Trigonal SrCa2Al4O9 from first principles

This crystal was derived from Ba3In4O9 (R32; itself a constructed crystal) by replacing Ba by Sr, then replacing 66.7% of the Sr by Ca in an ordered pattern, then replacing In by Al.

The geometry is from r2SCAN (VASP, 520 eV cutoff) under symmetry constraints. Single-point runs followed with G0W0@PBE (VASP). Values from PBEsol (VASP) follow a separate relaxation.

Computing times, on virtual CPUs of a shared Intel Xeon server
Method | k-points | One run
r2SCAN (VASP) | 5×5×5 | 4.5 min on 1 CPU
PBEsol (VASP) | 5×5×5 | 2.3 min on 1 CPU
HSE06 (VASP) | 3×3×3 | 4.6 min on 12 CPUs
G0W0@PBE (VASP) | 3×3×3 | 6.5 min on 16 CPUs
evGW0@r2SCAN (VASP) | 2×2×2 | 5.4 min on 6 CPUs
G0W0+BSE (VASP) | 5×5×5 | 15 min on 16 CPUs
One run is the wall time to compute the 16-atom cell from scratch, at fixed geometry with those k-points, plus any analysis of its bands, orbitals and charges, which differs between methods. Semilocal runs correct the energies, forces and stresses of HSE06 (VASP) for a coarse k-mesh, and a single run's time leaves them out. The time of a method with +BSE in its name includes its semilocal bands and screening, but not the run whose gap it borrows.

A machine-learned potential finds that this structure, once disturbed, distorts and gains at least 41 meV per atom. The G0W0@PBE gap is rough, as its basis and k-mesh aren't fully converged.

data_SrCa2Al4O9
_symmetry_space_group_name_H-M 'R32'
_symmetry_Int_Tables_number 155
_cell_length_a 5.232
_cell_length_b 5.232
_cell_length_c 21.422
_cell_angle_alpha 90
_cell_angle_beta 90
_cell_angle_gamma 120
loop_
_atom_site_label
_atom_site_fract_x
_atom_site_fract_y
_atom_site_fract_z
O1 0 0.4823 0
O2 0.3457 0.2062 0.1099
Al1 0 0 0.158
Al2 0 0 0.2824
Sr1 0 0 0
Ca1 0 0 0.4167

Property | Method and value
Band gap (eV) | r2SCAN gives 3.78, G0W0@PBE gives 4.99, PBEsol gives 3.42
Formation energy (eV/atom) | r2SCAN gives −3.225, PBEsol gives −3.030
Volume per atom (Å³) | r2SCAN gives 10.58, PBEsol gives 10.59
Harmonic-mean electron mass (m_e) | r2SCAN gives 0.748, PBEsol gives 0.594

In r2SCAN the gap is indirect; the valence edge is mainly O p; the conduction edge is mainly Ca d, O s and Ca s. The self-consistent evGW0@r2SCAN in the program VASP gives a band gap of 5.28 eV. Excitons were added by the Bethe-Salpeter equation (G0W0+BSE, in VASP), on r2SCAN bands moved rigidly to the gap of G0W0@PBE. In tests, such excitons' binding energies lay 10 to 90% above those of published calculations. The ions are held still. In a polar crystal their screening weakens the real binding, at times severalfold if it is well under 1 eV. The equation's k-mesh and limited bands can put its refractive index 5% off, or 10% near the absorption edge. Too narrow a borrowed gap puts the excitons too low by as much, and an index too high. In G0W0+BSE, the lowest direct exciton's binding energy is 0.80 eV and the mean refractive index at 589 nm is 1.85. The binding energy counts from the smallest direct gap, and that exciton is dark or weak.

At 0 K, the machine-learned potential MACE-MPA-0+D3(BJ) finds it unstable, with imaginary vibration at the zone centre (down to 123i cm⁻¹).